Relaxed structures: Ima2 Sr2In2O5(100) on P4/nmm SnO(001)

2 cells of Sr2In2O5(100) on 5 of SnO(001), with [011] along [120]; the film is strained by +3.2% and −0.9% in the plane and −0.7% along its normal. The learned potential PET-MAD placed the film on the substrate, for up to three pairs of terminations. DFT then relaxed up to 6 Å on each side of the interface, with the rest of the substrate held and the rest of the film rigid, and the same atoms of each slab alone.

The interface (24 In, 110 O, 50 Sn and 24 Sr atoms), relaxed in r2SCAN+rVV10:
208
Lattice="3.7972 7.5945 0 -7.5945 3.7972 0 0 0 61.44" pbc="T T F"
Sn -3.802 1.901 6.816
Sn -0.005 1.901 6.816
Sn -3.802 5.698 6.816
Sn -0.005 5.698 6.816
Sn -3.802 9.496 6.816
O -0.006 0.004 7.978
O -1.905 1.902 7.978
O -3.803 3.801 7.978
O -0.006 3.801 7.978
O -5.702 5.699 7.978
O -1.905 5.699 7.978
O 1.892 5.699 7.978
O -3.803 7.598 7.978
O -0.006 7.598 7.978
O -1.905 9.496 7.978
Sn -5.7 3.8 9.13
Sn -1.903 3.8 9.13
Sn 1.894 3.8 9.13
Sn -1.903 7.598 9.13
Sn 1.894 7.598 9.13
Sn -3.797 1.899 11.722
Sn 0 1.899 11.722
Sn -3.797 5.696 11.722
Sn 0 5.696 11.722
Sn -3.797 9.493 11.722
O 0 0 12.873
O -1.899 1.899 12.873
O -3.797 3.797 12.873
O 0 3.797 12.873
O -5.696 5.696 12.873
O -1.899 5.696 12.873
O 1.899 5.696 12.873
O -3.797 7.594 12.873
O 0 7.594 12.873
O -1.899 9.493 12.873
Sn -5.696 3.797 14.025
Sn -1.899 3.797 14.025
Sn 1.899 3.797 14.025
Sn -1.899 7.594 14.025
Sn 1.899 7.594 14.025
Sn -3.797 1.899 16.492
Sn 0 1.899 16.492
Sn -3.797 5.696 16.492
Sn 0 5.696 16.492
Sn -3.797 9.493 16.492
O 0 0 17.644
O -1.899 1.899 17.644
O -3.797 3.797 17.644
O 0 3.797 17.644
O -5.696 5.696 17.644
O -1.899 5.696 17.644
O 1.899 5.696 17.644
O -3.797 7.594 17.644
O 0 7.594 17.644
O -1.899 9.493 17.644
Sn -5.696 3.797 18.796
Sn -1.899 3.797 18.796
Sn 1.899 3.797 18.796
Sn -1.899 7.594 18.796
Sn 1.899 7.594 18.796
Sn -3.797 1.899 21.263
Sn 0 1.899 21.263
Sn -3.797 5.696 21.263
Sn 0 5.696 21.263
Sn -3.797 9.493 21.263
O 0 0 22.415
O -1.899 1.899 22.415
O -3.797 3.797 22.415
O 0 3.797 22.415
O -5.696 5.696 22.415
O -1.899 5.696 22.415
O 1.899 5.696 22.415
O -3.797 7.594 22.415
O 0 7.594 22.415
O -1.899 9.493 22.415
Sn -5.696 3.797 23.567
Sn -1.899 3.797 23.567
Sn 1.899 3.797 23.567
Sn -1.899 7.594 23.567
Sn 1.899 7.594 23.567
Sn -3.719 5.726 26.06
Sn -0.082 9.454 26.136
Sn 0.006 5.835 26.163
Sn -3.789 9.484 26.196
Sn -0.051 1.864 26.281
O -1.875 5.535 27.091
O -3.976 7.565 27.083
O -3.828 3.829 27.225
O 0.181 7.649 27.178
O -1.937 9.648 27.207
O -1.92 2.009 27.394
O -5.726 5.64 27.419
O 1.888 5.719 27.423
O -0.06 0.051 27.537
O 0.045 3.763 27.479
Sn -5.674 3.734 28.346
Sn -1.957 3.893 28.302
Sn -5.635 7.591 28.26
Sn 1.762 7.626 28.546
Sn -1.648 7.071 30.526
In -3.85 4.063 30.556
O -2.767 8.82 30.732
In -4.68 8.071 30.798
O -3.612 6.141 30.922
O -3.771 3.204 32.365
O 1.94 4.927 32.432
O -0.931 7.104 32.411
O -6.751 5.34 32.569
Sr 1.428 7.703 32.923
Sr -2.258 9.828 32.934
Sr -0.259 3.841 32.951
Sr -4.44 5.821 33.233
O -1.456 2.099 34.398
O -2.29 4.955 34.416
O 3.34 6.872 34.377
O -3.29 7.844 34.369
In 0.49 1.18 34.645
In -1.384 6.877 34.566
In -3.295 3.081 34.661
In 2.407 4.979 34.678
O 0.497 5.923 34.841
O -0.407 8.777 34.814
O -5.209 3.989 34.945
O 1.495 3.101 34.991
Sr -0.543 3.918 36.332
Sr 1.616 7.777 36.32
Sr -2.424 9.559 36.328
Sr -4.041 5.849 36.412
O -0.026 1.297 36.814
O -2.926 3.507 36.816
O -1.925 6.992 36.814
O -4.825 9.203 36.816
In -3.563 2.717 38.573
O -5.664 2.98 38.573
In 2.133 4.616 38.573
In -6.644 4.862 38.574
O 0.032 4.879 38.573
O -5.108 6.321 38.572
In -0.948 6.76 38.574
O 0.588 8.22 38.572
O -0.029 1.299 40.332
O -2.924 3.505 40.329
O -1.927 6.994 40.332
O -4.822 9.201 40.329
Sr -0.543 3.914 40.829
Sr -4.072 5.881 40.822
Sr 1.624 7.78 40.822
Sr -2.441 9.61 40.829
O 1.506 3.091 42.243
O -5.207 4.022 42.246
O 0.488 5.921 42.246
O -0.393 8.787 42.243
In 0.514 1.2 42.508
In -3.283 3.098 42.509
In 2.413 4.996 42.509
In -1.385 6.896 42.508
O -1.41 2.122 42.769
O -2.291 4.99 42.774
O 3.405 6.889 42.774
O -3.308 7.818 42.769
Sr -0.276 3.985 44.194
Sr -4.338 5.813 44.189
Sr 1.358 7.712 44.189
Sr -2.174 9.681 44.194
O -3.823 3.195 44.685
O 1.873 5.094 44.685
O -6.723 5.405 44.687
O -1.028 7.304 44.687
In 0.234 0.819 46.444
O -1.867 1.082 46.444
In -2.846 2.963 46.445
O -1.311 4.423 46.443
In -1.664 6.514 46.444
O -3.766 6.778 46.444
In -4.745 8.659 46.445
O -3.21 10.119 46.443
O -3.826 3.197 48.203
O 1.87 5.096 48.203
O -6.721 5.404 48.2
O -1.025 7.302 48.2
Sr -0.274 3.983 48.693
Sr -4.34 5.813 48.7
Sr 1.356 7.712 48.7
Sr -2.173 9.679 48.693
O -1.397 2.152 50.017
O -3.296 7.848 50.017
O -2.352 5.008 50.083
O 3.344 6.906 50.083
In -3.248 3.092 50.306
In 2.447 4.991 50.306
In 0.547 1.183 50.434
In -1.352 6.879 50.434
O -5.161 3.974 50.637
O 0.535 5.873 50.637
O -5.986 6.881 50.644
O -0.29 8.779 50.644
Sr -3.969 5.897 51.98
Sr 1.726 7.796 51.98
Sr -0.411 3.755 52.244
Sr -2.31 9.451 52.244
O -0.047 1.338 52.436
O -1.946 7.034 52.436
O -2.838 3.567 52.626
O -4.736 9.263 52.626
In -3.661 2.95 54.3
In 2.035 4.849 54.3
O 0.295 4.157 54.632
O -1.603 9.853 54.632

The strained slab of Ima2 Sr2In2O5(100) alone (24 In, 60 O and 24 Sr atoms), relaxed in r2SCAN+rVV10:
108
Lattice="3.7972 7.5945 0 -7.5945 3.7972 0 0 0 38.4" pbc="T T F"
O 0.207 5.36 7.254
In -1.768 6.142 7.444
O -3.549 7.434 7.411
In 1.912 4.104 7.473
O -2.656 4.469 8.174
O 1.153 2.45 8.433
O 2.403 5.317 9.086
O -1.11 7.345 9.055
Sr -2.766 9.189 9.104
Sr -0.62 3.884 9.338
Sr -4.274 5.734 9.402
Sr 1.317 7.453 9.362
O -1.499 1.964 10.735
O -3.373 7.708 11.003
O -4.116 10.68 11.009
O -2.252 4.903 11.108
In 0.495 1.196 11.235
O -5.146 4.088 11.161
In 2.358 4.936 11.204
In -1.396 6.887 11.181
In -3.293 3.038 11.298
O 0.506 5.967 11.373
O 1.392 3.071 11.537
O -0.42 8.79 11.536
Sr -4.073 5.902 12.834
Sr 1.615 7.745 12.846
Sr -2.473 9.602 12.781
Sr -0.553 3.977 12.858
O -0.046 1.293 13.352
O -2.946 3.503 13.354
O -1.944 6.989 13.352
O -4.845 9.199 13.354
In -3.583 2.714 15.111
O -5.684 2.977 15.111
In 2.113 4.612 15.111
In -6.663 4.858 15.112
O 0.012 4.875 15.111
O -5.128 6.318 15.11
In -0.967 6.757 15.112
O 0.568 8.216 15.11
O -0.048 1.295 16.87
O -2.943 3.502 16.867
O -1.947 6.991 16.87
O -4.842 9.197 16.867
Sr -0.562 3.911 17.367
Sr -4.091 5.878 17.36
Sr 1.604 7.777 17.36
Sr -2.461 9.607 17.367
O 1.486 3.088 18.782
O -5.227 4.019 18.785
O 0.469 5.917 18.785
O -0.413 8.784 18.782
In 0.494 1.196 19.046
In -3.303 3.094 19.047
In 2.393 4.993 19.047
In -1.404 6.892 19.046
O -1.429 2.119 19.307
O -2.311 4.987 19.312
O 3.385 6.886 19.312
O -3.328 7.815 19.307
Sr -0.295 3.981 20.732
Sr -4.357 5.809 20.727
Sr 1.339 7.708 20.727
Sr -2.194 9.677 20.732
O -3.843 3.192 21.223
O 1.853 5.09 21.223
O -6.743 5.402 21.225
O -1.047 7.3 21.225
In 0.215 0.815 22.982
O -1.887 1.078 22.982
In -2.866 2.96 22.983
O -1.331 4.419 22.981
In -1.684 6.511 22.982
O -3.785 6.774 22.982
In -4.765 8.655 22.983
O -3.229 10.115 22.981
O -3.846 3.194 24.741
O 1.85 5.092 24.741
O -6.741 5.4 24.738
O -1.045 7.299 24.738
Sr -0.294 3.979 25.231
Sr -4.36 5.81 25.238
Sr 1.336 7.708 25.238
Sr -2.193 9.675 25.231
O -1.417 2.148 26.555
O -2.372 5.004 26.621
O 3.324 6.903 26.621
O -3.315 7.844 26.555
In -3.268 3.089 26.845
In 2.428 4.987 26.845
In 0.527 1.18 26.973
In -1.371 6.876 26.973
O -5.181 3.971 27.175
O 0.515 5.87 27.175
O -6.005 6.877 27.183
O -0.309 8.776 27.183
Sr -3.989 5.894 28.519
Sr 1.707 7.792 28.519
Sr -0.431 3.751 28.782
Sr -2.33 9.447 28.782
O -0.067 1.335 28.974
O -1.965 7.031 28.974
O -2.857 3.563 29.164
O -4.756 9.259 29.164
In -3.681 2.947 30.838
In 2.015 4.845 30.838
O 0.276 4.154 31.17
O -1.623 9.85 31.17
